Relaxed structures from a DFT study of these cases:
- MoO2Cl2 adsorbed on a full inhibitor layer of butanal (bound by butanal → C4H7O* + ½ H2; 3.8 per nm²) on bare Ru(0001)
- the reaction [C4H7O]* + MoO2Cl2 → Cl* + [C4H7O]MoO2Cl* at a full inhibitor layer of butanal (bound by butanal → C4H7O* + ½ H2; 3.8 per nm²) on bare Ru(0001)
- the reaction MoO2Cl2 → MoO2Cl* + Cl* at a full inhibitor layer of butanal (bound by butanal → C4H7O* + ½ H2; 3.8 per nm²) on bare Ru(0001)
- the reaction MoO2Cl2 → MoOCl2* + O* at a full inhibitor layer of butanal (bound by butanal → C4H7O* + ½ H2; 3.8 per nm²) on bare Ru(0001)
- MoO2Cl2 adsorbed on a full inhibitor layer of butanal (bound by butanal → C4H7O* + ½ H2; 3.8 per nm²), less one molecule per cell, on bare Ru(0001)
- the reaction MoO2Cl2 → MoO2Cl* + Cl* at a full inhibitor layer of butanal (bound by butanal → C4H7O* + ½ H2; 3.8 per nm²), less one molecule per cell, on bare Ru(0001)

They can include metastable forms and reference structures, such as a clean host or a free molecule. Learned potentials proposed many of the starting structures, and made any amorphous part.

A slab (C24Cl2H42MoO8Ru100), relaxed in r2SCAN+rVV10 with the first 50 atoms held:
177
Lattice="13.485 0 0 -6.7425 11.6784 0 0 0 27.5" pbc="T T F"
Ru 0 1.557 6
Ru 2.697 1.557 6
Ru 5.394 1.557 6
Ru 8.091 1.557 6
Ru 10.788 1.557 6
Ru -1.349 3.893 6
Ru 1.348 3.893 6
Ru 4.045 3.893 6
Ru 6.742 3.893 6
Ru 9.439 3.893 6
Ru -2.697 6.229 6
Ru 0 6.229 6
Ru 2.697 6.229 6
Ru 5.394 6.229 6
Ru 8.091 6.229 6
Ru -4.046 8.564 6
Ru -1.349 8.564 6
Ru 1.348 8.564 6
Ru 4.045 8.564 6
Ru 6.742 8.564 6
Ru -5.394 10.9 6
Ru -2.697 10.9 6
Ru 0 10.9 6
Ru 2.697 10.9 6
Ru 5.394 10.9 6
Ru 1.348 0.779 8.126
Ru 4.045 0.779 8.126
Ru 6.742 0.779 8.126
Ru 9.439 0.779 8.126
Ru 12.136 0.779 8.126
Ru 0 3.114 8.126
Ru 2.697 3.114 8.126
Ru 5.394 3.114 8.126
Ru 8.091 3.114 8.126
Ru 10.788 3.114 8.126
Ru -1.349 5.45 8.126
Ru 1.348 5.45 8.126
Ru 4.045 5.45 8.126
Ru 6.742 5.45 8.126
Ru 9.439 5.45 8.126
Ru -2.697 7.786 8.126
Ru 0 7.786 8.126
Ru 2.697 7.786 8.126
Ru 5.394 7.786 8.126
Ru 8.091 7.786 8.126
Ru -4.046 10.121 8.126
Ru -1.349 10.121 8.126
Ru 1.348 10.121 8.126
Ru 4.045 10.121 8.126
Ru 6.742 10.121 8.126
Ru 8.078 1.567 10.236
Ru 10.809 1.56 10.221
Ru 4.041 3.896 10.232
Ru 9.432 3.885 10.239
Ru 0.005 6.215 10.242
Ru 8.082 6.217 10.192
Ru -1.353 8.567 10.235
Ru 1.361 8.558 10.246
Ru -0.014 10.906 10.247
Ru 2.704 10.879 10.235
Ru 5.365 10.909 10.202
Ru -0.002 1.548 10.269
Ru 2.706 1.547 10.253
Ru 5.399 1.554 10.263
Ru -1.343 3.876 10.269
Ru 1.34 3.878 10.253
Ru 6.74 3.906 10.293
Ru -2.707 6.234 10.254
Ru 2.689 6.238 10.263
Ru 5.404 6.223 10.275
Ru -4.04 8.574 10.252
Ru 4.048 8.563 10.273
Ru 6.736 8.574 10.256
Ru -5.403 10.89 10.271
Ru -2.693 10.906 10.271
Ru 1.38 0.793 12.293
Ru 6.767 0.772 12.29
Ru 9.366 0.758 12.333
Ru 12.114 0.848 12.323
Ru 2.746 3.111 12.284
Ru 5.33 3.137 12.295
Ru 8.151 3.11 12.296
Ru 10.731 3.1 12.306
Ru -1.377 5.439 12.262
Ru 1.301 5.412 12.305
Ru 4.044 5.468 12.269
Ru 9.422 5.45 12.257
Ru 8.136 7.732 12.286
Ru 0.013 7.769 12.269
Ru -4.042 10.108 12.341
Ru -1.322 10.112 12.317
Ru 1.367 10.126 12.261
Ru 3.964 10.095 12.331
Ru 4.026 0.758 12.426
Ru -0.026 3.049 12.403
Ru -2.656 7.743 12.351
Ru 2.679 7.792 12.364
Ru 5.368 7.769 12.361
Ru 6.747 10.161 12.438
Ru 6.735 5.413 12.468
O 5.253 10.997 13.521
O 4.046 3.25 14.047
O 9.403 2.909 14.119
C 7.892 5.941 14.23
H -0.196 7.909 14.176
C -1.231 8.44 14.167
C 8.458 0.646 14.336
O 0.951 5.174 14.298
O 8.185 7.303 14.337
O -1.207 9.735 14.329
H 7.442 1.098 14.391
C 9.535 1.581 14.361
C 4.413 2.003 14.392
H 8.821 5.354 14.403
H -1.211 5.76 14.433
O 2.395 7.773 14.355
Mo 7.567 9.214 14.444
O -4.253 9.839 14.355
C 0.84 3.873 14.473
C -2.313 7.593 14.546
C -0.374 3.166 14.623
H 1.299 10.208 14.598
C 3.551 0.932 14.666
H 2.482 1.157 14.67
H -1.277 3.76 14.737
C 6.679 5.349 14.676
H 3.365 5.991 14.738
H 5.417 1.935 14.813
H 1.762 3.351 14.761
Cl 5.302 8.263 14.756
H 10.442 1.296 14.896
H 12.473 1.131 14.996
H 5.921 6.056 14.994
H -3.127 8.112 15.041
H 7.298 3.319 15.08
H -2.843 5.582 15.095
C -1.968 6.235 15.087
H 2.91 10.711 15.083
C 1.861 11.024 15.093
C 2.82 6.84 15.182
H 0.633 1.456 15.429
C -0.368 1.897 15.435
C 6.724 4.12 15.55
H 5.702 3.769 15.692
H -1.648 11.592 15.73
C 4.018 0.073 15.817
H -3.179 10.767 15.798
Cl 7.086 10.433 16.375
C -1.344 6.295 16.482
H -0.39 6.826 16.453
C 2.652 6.856 16.517
C 1.352 11.134 16.528
H 0.297 11.412 16.551
H 8.381 4.752 16.809
H 3.767 5.075 16.783
C -0.81 2.158 16.874
H 11.67 2.591 16.897
C 7.335 4.452 16.913
H -1.154 5.29 16.866
H 2.111 7.682 16.972
H 1.462 10.182 17.049
H 8.661 0.213 17.074
C 3.685 0.782 17.132
H 2.606 0.932 17.231
H 4.168 1.762 17.195
H -2.011 6.81 17.177
H 1.378 4.524 17.277
H 12.658 1.229 17.446
H -0.137 2.857 17.375
H 6.796 5.27 17.396
C 3.153 5.754 17.387
H 7.298 3.584 17.575
H 4.014 0.184 17.985
C 2.018 4.964 18.044
H 3.809 6.155 18.171
H 2.404 4.162 18.678
H 1.394 5.615 18.661

A slab (C24Cl2H42MoO8Ru100), relaxed in r2SCAN+rVV10 with the first 50 atoms held:
177
Lattice="13.485 0 0 -6.7425 11.6784 0 0 0 27.5" pbc="T T F"
Ru 0 1.557 6
Ru 2.697 1.557 6
Ru 5.394 1.557 6
Ru 8.091 1.557 6
Ru 10.788 1.557 6
Ru -1.349 3.893 6
Ru 1.348 3.893 6
Ru 4.045 3.893 6
Ru 6.742 3.893 6
Ru 9.439 3.893 6
Ru -2.697 6.229 6
Ru 0 6.229 6
Ru 2.697 6.229 6
Ru 5.394 6.229 6
Ru 8.091 6.229 6
Ru -4.046 8.564 6
Ru -1.349 8.564 6
Ru 1.348 8.564 6
Ru 4.045 8.564 6
Ru 6.742 8.564 6
Ru -5.394 10.9 6
Ru -2.697 10.9 6
Ru 0 10.9 6
Ru 2.697 10.9 6
Ru 5.394 10.9 6
Ru 1.348 0.779 8.126
Ru 4.045 0.779 8.126
Ru 6.742 0.779 8.126
Ru 9.439 0.779 8.126
Ru 12.136 0.779 8.126
Ru 0 3.114 8.126
Ru 2.697 3.114 8.126
Ru 5.394 3.114 8.126
Ru 8.091 3.114 8.126
Ru 10.788 3.114 8.126
Ru -1.349 5.45 8.126
Ru 1.348 5.45 8.126
Ru 4.045 5.45 8.126
Ru 6.742 5.45 8.126
Ru 9.439 5.45 8.126
Ru -2.697 7.786 8.126
Ru 0 7.786 8.126
Ru 2.697 7.786 8.126
Ru 5.394 7.786 8.126
Ru 8.091 7.786 8.126
Ru -4.046 10.121 8.126
Ru -1.349 10.121 8.126
Ru 1.348 10.121 8.126
Ru 4.045 10.121 8.126
Ru 6.742 10.121 8.126
Ru 2.699 1.557 10.241
Ru 8.084 1.557 10.241
Ru 10.806 1.561 10.229
Ru 1.353 3.881 10.245
Ru 9.434 3.89 10.231
Ru 0.001 6.22 10.214
Ru 8.081 6.217 10.196
Ru -1.359 8.568 10.244
Ru 0.003 10.902 10.222
Ru 5.368 10.902 10.209
Ru -0.001 1.542 10.257
Ru 5.391 1.562 10.256
Ru -1.343 3.885 10.258
Ru 4.053 3.893 10.253
Ru 6.745 3.91 10.297
Ru -2.701 6.229 10.253
Ru 2.695 6.235 10.263
Ru 5.406 6.216 10.291
Ru 1.357 8.545 10.254
Ru -4.052 8.58 10.251
Ru 4.045 8.567 10.279
Ru 6.73 8.57 10.262
Ru -5.397 10.889 10.281
Ru -2.714 10.914 10.258
Ru 2.701 10.875 10.268
Ru 1.37 0.796 12.291
Ru 6.747 0.792 12.262
Ru 9.385 0.756 12.348
Ru 12.126 0.827 12.312
Ru 2.706 3.11 12.29
Ru 5.417 3.089 12.308
Ru 8.147 3.09 12.305
Ru 10.729 3.106 12.284
Ru 1.275 5.449 12.276
Ru 4.035 5.448 12.3
Ru 9.439 5.443 12.265
Ru -1.322 5.45 12.288
Ru -2.663 7.772 12.29
Ru -0.088 7.781 12.341
Ru 8.142 7.752 12.297
Ru 1.309 10.099 12.298
Ru 3.954 10.075 12.347
Ru -1.292 10.181 12.259
Ru 4.036 0.784 12.386
Ru -0.045 3.051 12.38
Ru 2.714 7.747 12.364
Ru 5.376 7.764 12.362
Ru -4.022 10.114 12.369
Ru 6.777 10.139 12.443
Ru 6.761 5.408 12.482
O 5.276 10.968 13.505
O 0.071 5.4 14.024
O -0.045 10.001 14.02
O 9.489 2.982 14.103
C 8.036 5.919 14.196
H -2.224 8.691 14.209
C 3.968 2.222 14.282
O 2.927 3.024 14.306
H 8.99 5.341 14.332
O 8.324 7.284 14.328
C 9.779 1.697 14.393
H 4.976 2.701 14.401
C 0.324 4.146 14.423
H 3.692 5.72 14.406
O 2.59 7.496 14.355
C -1.363 8.001 14.375
C -0.126 8.695 14.374
O -4.09 9.841 14.441
C 8.86 0.646 14.539
Mo 7.725 9.21 14.459
C 3.86 0.839 14.587
H 7.802 0.917 14.603
C -0.659 3.166 14.58
H -1.688 3.529 14.592
C 6.849 5.308 14.698
H 2.838 0.547 14.839
H 10.781 1.535 14.788
H 1.312 3.994 14.844
Cl 5.435 8.221 14.772
H 2.234 10.194 14.929
H 7.417 3.239 15.01
C 3.028 6.425 14.979
H 0.714 8.314 14.957
H 12.734 1.063 15.087
H 6.112 6.014 15.066
H -2.257 6.167 15.102
H 5.894 0.514 15.175
H -1.888 10.795 15.363
C 2.544 11.14 15.379
H 3.638 11.105 15.419
C 4.889 0.2 15.476
H 0.737 1.855 15.519
C -0.348 1.999 15.483
C 6.932 4.056 15.543
C -1.643 6.994 15.472
H 5.916 3.732 15.778
H -0.704 6.559 15.817
H 3.976 4.361 16.227
C 2.806 6.12 16.269
H -3.307 8.121 16.313
Cl 7.122 10.527 16.283
C -2.355 7.693 16.632
H 8.725 4.572 16.655
H 0.872 11.216 16.756
C 1.964 11.239 16.789
C 4.633 0.579 16.936
C -0.904 2.232 16.889
H 11.491 2.326 16.867
C 7.678 4.325 16.851
H 2.187 6.801 16.85
H 1.748 3.606 17.021
C 3.439 4.962 16.965
H -1.744 8.506 17.032
H 4.703 1.661 17.08
H 3.632 0.264 17.242
H 9.01 0.49 17.277
H -0.504 3.15 17.324
H 7.23 5.159 17.397
H -2.55 6.985 17.44
H 2.303 10.405 17.405
H -0.65 1.398 17.545
H 7.655 3.443 17.496
H 5.356 0.099 17.598
C 2.444 4.078 17.716
H 4.191 5.329 17.679
H 2.955 3.286 18.268
H 1.863 4.664 18.432

A slab (C24H42O6Ru100), relaxed in r2SCAN+rVV10 with the first 50 atoms held:
172
Lattice="13.485 0 0 -6.7425 11.6784 0 0 0 25" pbc="T T F"
Ru 0 1.557 6
Ru 2.697 1.557 6
Ru 5.394 1.557 6
Ru 8.091 1.557 6
Ru 10.788 1.557 6
Ru -1.349 3.893 6
Ru 1.348 3.893 6
Ru 4.045 3.893 6
Ru 6.742 3.893 6
Ru 9.439 3.893 6
Ru -2.697 6.229 6
Ru 0 6.229 6
Ru 2.697 6.229 6
Ru 5.394 6.229 6
Ru 8.091 6.229 6
Ru -4.046 8.564 6
Ru -1.349 8.564 6
Ru 1.348 8.564 6
Ru 4.045 8.564 6
Ru 6.742 8.564 6
Ru -5.394 10.9 6
Ru -2.697 10.9 6
Ru 0 10.9 6
Ru 2.697 10.9 6
Ru 5.394 10.9 6
Ru 1.348 0.779 8.126
Ru 4.045 0.779 8.126
Ru 6.742 0.779 8.126
Ru 9.439 0.779 8.126
Ru 12.136 0.779 8.126
Ru 0 3.114 8.126
Ru 2.697 3.114 8.126
Ru 5.394 3.114 8.126
Ru 8.091 3.114 8.126
Ru 10.788 3.114 8.126
Ru -1.349 5.45 8.126
Ru 1.348 5.45 8.126
Ru 4.045 5.45 8.126
Ru 6.742 5.45 8.126
Ru 9.439 5.45 8.126
Ru -2.697 7.786 8.126
Ru 0 7.786 8.126
Ru 2.697 7.786 8.126
Ru 5.394 7.786 8.126
Ru 8.091 7.786 8.126
Ru -4.046 10.121 8.126
Ru -1.349 10.121 8.126
Ru 1.348 10.121 8.126
Ru 4.045 10.121 8.126
Ru 6.742 10.121 8.126
Ru 2.696 1.556 10.243
Ru 8.095 1.555 10.248
Ru 10.801 1.557 10.228
Ru 9.433 3.888 10.242
Ru -0.002 6.218 10.221
Ru 8.079 6.233 10.238
Ru -1.358 8.567 10.25
Ru 6.737 8.555 10.25
Ru -5.389 10.897 10.247
Ru -2.713 10.908 10.246
Ru 0.001 10.907 10.219
Ru -0.001 1.544 10.254
Ru 5.393 1.559 10.253
Ru -1.352 3.882 10.267
Ru 1.355 3.88 10.251
Ru 4.049 3.885 10.252
Ru 6.738 3.903 10.287
Ru -2.7 6.231 10.268
Ru 2.685 6.232 10.265
Ru 5.391 6.221 10.257
Ru 1.352 8.545 10.254
Ru -4.06 8.573 10.255
Ru 4.033 8.561 10.265
Ru 2.703 10.887 10.251
Ru 5.376 10.896 10.264
Ru 1.327 0.734 12.282
Ru 12.157 0.722 12.293
Ru 6.749 0.797 12.267
Ru 2.716 3.097 12.306
Ru 5.419 3.089 12.303
Ru 8.13 3.096 12.315
Ru 10.715 3.128 12.304
Ru -1.321 5.439 12.302
Ru 1.273 5.445 12.293
Ru 4.042 5.442 12.288
Ru 9.434 5.455 12.287
Ru -2.679 7.803 12.311
Ru 2.729 7.76 12.348
Ru 5.383 7.814 12.284
Ru 8.108 7.81 12.324
Ru -4.069 10.138 12.284
Ru 1.293 10.11 12.283
Ru 4.068 10.109 12.297
Ru 6.73 10.136 12.283
Ru -1.299 10.182 12.262
Ru 9.426 0.734 12.377
Ru 4.026 0.766 12.403
Ru -0.052 3.056 12.372
Ru 6.724 5.455 12.393
Ru -0.084 7.769 12.351
O -0.034 9.975 14.027
O 9.421 3.005 14.12
O 0.097 5.327 14.066
H -2.207 8.65 14.158
C 3.978 2.104 14.317
O 2.982 2.973 14.321
C 7.96 6.231 14.271
O 8.142 7.534 14.333
O 2.956 7.727 14.347
C -1.338 7.953 14.344
C 9.743 1.726 14.399
C 0.348 4.056 14.416
H 8.885 5.586 14.372
C -0.107 8.665 14.373
C 8.844 0.647 14.519
H 5 2.515 14.483
H 3.386 5.686 14.455
C 3.788 0.724 14.605
H 7.781 0.902 14.602
C -0.64 3.069 14.556
H -1.667 3.433 14.624
C 6.705 5.632 14.599
H 2.747 0.482 14.831
H 10.733 1.593 14.832
H 1.337 3.877 14.825
H 12.718 0.943 14.942
H 5.973 6.393 14.883
H 2.212 10.2 14.918
H -2.189 6.085 15.04
C 3.148 6.612 15.032
H 0.717 8.296 14.988
H 7.249 3.598 15.082
H 5.797 0.272 15.2
H 0.777 1.67 15.31
C 2.558 11.143 15.345
H 3.654 11.098 15.312
C -0.303 1.842 15.373
C -1.654 6.953 15.438
H -2.059 10.623 15.395
C 4.774 0.028 15.502
H 5.607 4.07 15.524
C 6.644 4.413 15.488
H -0.724 6.579 15.868
H -3.458 7.977 16.092
H 3.441 4.415 16.373
C 3.058 6.499 16.368
C -2.509 7.632 16.51
C -0.732 1.988 16.833
H 0.978 11.251 16.823
C 2.071 11.251 16.788
H 11.676 2.161 16.911
C 7.111 4.751 16.905
H 8.17 5.021 16.907
H 2.807 7.391 16.941
H -1.989 8.492 16.939
C 4.548 0.428 16.962
H 4.683 1.504 17.097
C 3.208 5.204 17.094
H 1.09 4.762 17.189
H 3.534 0.177 17.282
H 9.165 0.496 17.258
H -0.225 2.831 17.305
H 6.55 5.597 17.309
H -2.73 6.932 17.319
H -0.494 1.085 17.399
H 2.428 10.408 17.383
H 6.975 3.899 17.576
H -1.495 11.59 17.623
H 4.049 5.25 17.798
C 1.942 4.829 17.869
H 2.055 3.868 18.376
H 1.704 5.583 18.623

A slab (C24Cl2H42MoO8Ru100), relaxed in r2SCAN+rVV10 with the first 50 atoms held:
177
Lattice="13.485 0 0 -6.7425 11.6784 0 0 0 27.5" pbc="T T F"
Ru 0 1.557 6
Ru 2.697 1.557 6
Ru 5.394 1.557 6
Ru 8.091 1.557 6
Ru 10.788 1.557 6
Ru -1.349 3.893 6
Ru 1.348 3.893 6
Ru 4.045 3.893 6
Ru 6.742 3.893 6
Ru 9.439 3.893 6
Ru -2.697 6.229 6
Ru 0 6.229 6
Ru 2.697 6.229 6
Ru 5.394 6.229 6
Ru 8.091 6.229 6
Ru -4.046 8.564 6
Ru -1.349 8.564 6
Ru 1.348 8.564 6
Ru 4.045 8.564 6
Ru 6.742 8.564 6
Ru -5.394 10.9 6
Ru -2.697 10.9 6
Ru 0 10.9 6
Ru 2.697 10.9 6
Ru 5.394 10.9 6
Ru 1.348 0.779 8.126
Ru 4.045 0.779 8.126
Ru 6.742 0.779 8.126
Ru 9.439 0.779 8.126
Ru 12.136 0.779 8.126
Ru 0 3.114 8.126
Ru 2.697 3.114 8.126
Ru 5.394 3.114 8.126
Ru 8.091 3.114 8.126
Ru 10.788 3.114 8.126
Ru -1.349 5.45 8.126
Ru 1.348 5.45 8.126
Ru 4.045 5.45 8.126
Ru 6.742 5.45 8.126
Ru 9.439 5.45 8.126
Ru -2.697 7.786 8.126
Ru 0 7.786 8.126
Ru 2.697 7.786 8.126
Ru 5.394 7.786 8.126
Ru 8.091 7.786 8.126
Ru -4.046 10.121 8.126
Ru -1.349 10.121 8.126
Ru 1.348 10.121 8.126
Ru 4.045 10.121 8.126
Ru 6.742 10.121 8.126
Ru 8.099 1.559 10.247
Ru 10.803 1.55 10.229
Ru 4.046 3.887 10.239
Ru 9.436 3.885 10.238
Ru 5.396 6.219 10.245
Ru 8.086 6.233 10.221
Ru -1.351 8.567 10.235
Ru 1.356 8.553 10.247
Ru 6.739 8.556 10.234
Ru -5.392 10.897 10.226
Ru 2.702 10.887 10.239
Ru -0.002 1.561 10.268
Ru 2.698 1.551 10.268
Ru 5.407 1.552 10.264
Ru -1.343 3.878 10.264
Ru 1.345 3.885 10.265
Ru 6.738 3.9 10.28
Ru -2.701 6.235 10.256
Ru 0.016 6.225 10.255
Ru 2.682 6.228 10.253
Ru -4.041 8.562 10.26
Ru 4.022 8.561 10.251
Ru -2.688 10.901 10.268
Ru -0.005 10.908 10.259
Ru 5.362 10.904 10.252
Ru 1.335 0.737 12.28
Ru 6.787 0.773 12.298
Ru 12.116 0.767 12.29
Ru 2.756 3.116 12.299
Ru 5.339 3.131 12.297
Ru 8.148 3.128 12.279
Ru 10.727 3.118 12.303
Ru -1.373 5.434 12.263
Ru 1.313 5.427 12.344
Ru 4.024 5.463 12.254
Ru 9.428 5.47 12.261
Ru 0.009 7.771 12.289
Ru 5.38 7.804 12.255
Ru 8.059 7.781 12.294
Ru -4.079 10.121 12.283
Ru -1.322 10.111 12.316
Ru 1.361 10.116 12.263
Ru 4.043 10.148 12.284
Ru 6.735 10.137 12.26
Ru 9.414 0.725 12.417
Ru 4.04 0.759 12.408
Ru -0.027 3.079 12.384
Ru 6.729 5.406 12.431
Ru -2.684 7.748 12.357
Ru 2.728 7.797 12.481
O 9.481 3.034 14.076
O 4.145 3.202 14.078
C -1.354 8.39 14.139
H -0.347 7.806 14.163
H 7.443 1.392 14.301
C 7.728 6.09 14.268
O 5.136 7.767 14.298
O -1.26 9.685 14.317
Cl -5.504 10.558 14.258
C 8.412 0.852 14.379
C 9.549 1.712 14.381
C 4.48 1.948 14.428
O 1.071 5.121 14.363
C 3.811 7.342 14.364
O 7.706 7.473 14.394
C 0.9 3.814 14.461
H 8.738 5.683 14.455
H -1.246 5.818 14.523
C -2.459 7.574 14.537
C 3.566 0.915 14.642
H 2.523 1.222 14.623
C -0.348 3.152 14.585
C 6.634 5.258 14.637
C 2.802 8.298 14.642
H 12.427 1.106 14.746
H 1.797 3.239 14.72
H 3.699 6.319 14.748
H 3.212 9.304 14.744
H 5.48 1.841 14.848
H -1.216 3.782 14.759
H 5.727 5.782 14.898
H 10.402 1.426 14.997
H 7.386 3.258 14.988
H -2.921 5.498 14.979
H -3.276 8.1 15.032
H 0.991 10.593 14.99
C -2.108 6.219 15.095
H 0.582 1.347 15.266
C -0.404 1.816 15.285
C 1.625 11.399 15.371
C 6.857 4.047 15.519
H 1.339 6.972 15.468
H 0.885 8.675 15.527
H -3.22 10.588 15.456
H 2.635 10.998 15.497
C 1.72 7.981 15.642
C -2.843 11.578 15.704
H 5.876 3.661 15.796
H -1.759 11.468 15.773
Mo 6.397 8.272 15.862
O 5.684 9.794 16.069
H 6.849 0.653 16.623
H 8.661 4.699 16.55
C -1.69 6.284 16.565
C 7.838 0.197 16.723
C -0.885 1.94 16.729
H -0.84 6.956 16.695
H 11.614 2.411 16.776
C 7.64 4.392 16.789
H -1.406 5.296 16.933
O 5.577 7.227 16.902
H 2.226 0.408 16.994
C 3.317 0.35 17.043
C 2.271 8.094 17.066
Cl 8.352 8.528 17.11
H 8.506 0.944 17.157
H 12.534 0.957 17.198
H -2.517 6.657 17.174
H 3.049 7.351 17.247
H 2.716 9.077 17.242
H 3.695 1.335 17.332
H -0.197 2.557 17.311
H 7.162 5.202 17.342
H 7.699 3.521 17.445
H 1.01 11.043 17.424
H 1.475 7.946 17.799
H -3.172 11.317 17.832

A slab (C24Cl2H42MoO8Ru100), relaxed in r2SCAN+rVV10 with the first 50 atoms held:
177
Lattice="13.485 0 0 -6.7425 11.6784 0 0 0 27.5" pbc="T T F"
Ru 0 1.557 6
Ru 2.697 1.557 6
Ru 5.394 1.557 6
Ru 8.091 1.557 6
Ru 10.788 1.557 6
Ru -1.349 3.893 6
Ru 1.348 3.893 6
Ru 4.045 3.893 6
Ru 6.742 3.893 6
Ru 9.439 3.893 6
Ru -2.697 6.229 6
Ru 0 6.229 6
Ru 2.697 6.229 6
Ru 5.394 6.229 6
Ru 8.091 6.229 6
Ru -4.046 8.564 6
Ru -1.349 8.564 6
Ru 1.348 8.564 6
Ru 4.045 8.564 6
Ru 6.742 8.564 6
Ru -5.394 10.9 6
Ru -2.697 10.9 6
Ru 0 10.9 6
Ru 2.697 10.9 6
Ru 5.394 10.9 6
Ru 1.348 0.779 8.126
Ru 4.045 0.779 8.126
Ru 6.742 0.779 8.126
Ru 9.439 0.779 8.126
Ru 12.136 0.779 8.126
Ru 0 3.114 8.126
Ru 2.697 3.114 8.126
Ru 5.394 3.114 8.126
Ru 8.091 3.114 8.126
Ru 10.788 3.114 8.126
Ru -1.349 5.45 8.126
Ru 1.348 5.45 8.126
Ru 4.045 5.45 8.126
Ru 6.742 5.45 8.126
Ru 9.439 5.45 8.126
Ru -2.697 7.786 8.126
Ru 0 7.786 8.126
Ru 2.697 7.786 8.126
Ru 5.394 7.786 8.126
Ru 8.091 7.786 8.126
Ru -4.046 10.121 8.126
Ru -1.349 10.121 8.126
Ru 1.348 10.121 8.126
Ru 4.045 10.121 8.126
Ru 6.742 10.121 8.126
Ru 10.802 1.55 10.227
Ru 8.1 1.559 10.247
Ru 4.047 3.887 10.239
Ru 9.437 3.884 10.239
Ru 5.398 6.218 10.245
Ru 8.089 6.232 10.223
Ru -1.352 8.566 10.235
Ru 1.355 8.553 10.247
Ru 6.738 8.555 10.236
Ru -5.392 10.896 10.225
Ru 2.701 10.887 10.239
Ru -0.002 1.561 10.266
Ru 2.698 1.551 10.268
Ru 5.407 1.552 10.264
Ru -1.342 3.878 10.263
Ru 1.347 3.885 10.264
Ru 6.739 3.9 10.281
Ru -2.699 6.236 10.255
Ru 0.018 6.225 10.254
Ru 2.683 6.228 10.251
Ru -4.041 8.562 10.263
Ru 4.021 8.561 10.251
Ru -2.688 10.902 10.27
Ru -0.006 10.908 10.259
Ru 5.361 10.903 10.25
Ru 1.333 0.735 12.279
Ru 6.787 0.775 12.299
Ru 12.114 0.767 12.288
Ru 2.757 3.119 12.3
Ru 5.339 3.129 12.294
Ru 8.15 3.13 12.281
Ru 10.73 3.118 12.302
Ru -1.37 5.435 12.262
Ru 1.316 5.426 12.342
Ru 4.024 5.462 12.255
Ru 9.437 5.469 12.26
Ru 0.007 7.772 12.29
Ru 5.377 7.802 12.257
Ru 8.057 7.779 12.298
Ru -4.081 10.122 12.285
Ru -1.324 10.111 12.317
Ru 1.359 10.117 12.264
Ru 4.043 10.146 12.284
Ru 6.73 10.136 12.258
Ru 9.415 0.724 12.413
Ru 4.036 0.758 12.411
Ru -0.027 3.079 12.383
Ru 6.745 5.412 12.423
Ru -2.685 7.748 12.359
Ru 2.723 7.795 12.48
O 9.498 3.024 14.073
O 4.166 3.187 14.088
C -1.363 8.398 14.144
H -0.356 7.816 14.167
H 7.457 1.392 14.308
C 7.712 6.127 14.313
O 5.119 7.739 14.301
O -1.27 9.693 14.318
Cl -5.527 10.569 14.254
C 8.423 0.847 14.378
C 9.561 1.704 14.38
C 4.461 1.929 14.45
O 1.072 5.12 14.36
C 3.792 7.32 14.361
O 7.669 7.504 14.402
C 0.899 3.814 14.462
H 8.725 5.739 14.503
H -1.245 5.832 14.55
C -2.467 7.582 14.543
H 2.49 1.222 14.615
C -0.348 3.154 14.586
C 6.645 5.251 14.638
C 2.789 8.28 14.646
C 3.531 0.911 14.651
H 1.797 3.239 14.722
H 3.675 6.295 14.739
H 12.428 1.107 14.752
H -1.216 3.786 14.753
H 3.205 9.283 14.754
H 5.451 1.79 14.883
H 6.69 3.115 14.85
H 5.691 5.7 14.879
H 10.416 1.413 14.988
H -2.921 5.505 14.996
H -3.286 8.11 15.032
H 1.024 10.571 14.958
C -2.113 6.232 15.113
H 0.578 1.354 15.283
C -0.409 1.821 15.292
C 6.935 3.999 15.437
C 1.64 11.384 15.357
H 1.31 6.966 15.464
H 0.877 8.674 15.535
H -3.274 10.582 15.463
H 2.654 10.997 15.494
H 8.007 3.928 15.631
C 1.703 7.968 15.644
C -2.891 11.569 15.712
H -1.809 11.451 15.785
Mo 6.349 8.301 15.861
O 5.618 9.819 16.042
H 6.817 0.571 16.595
H 5.077 4.027 16.555
C -1.71 6.315 16.586
C 7.821 0.154 16.706
C -0.899 1.952 16.732
C 6.152 3.977 16.746
H -0.866 6.995 16.717
H 11.598 2.42 16.771
O 5.539 7.264 16.913
H 2.18 0.409 17.003
H -1.419 5.333 16.966
C 3.271 0.345 17.052
C 2.255 8.064 17.07
Cl 8.302 8.583 17.109
H 8.455 0.925 17.151
H 12.522 0.971 17.206
H -2.544 6.687 17.185
H 3.017 7.306 17.248
H 3.656 1.328 17.338
H -0.216 2.576 17.314
H 6.36 3.059 17.301
H 2.719 9.038 17.25
H 6.414 4.826 17.379
H 1.016 10.995 17.402
H 1.454 7.928 17.8
H -3.222 11.311 17.84
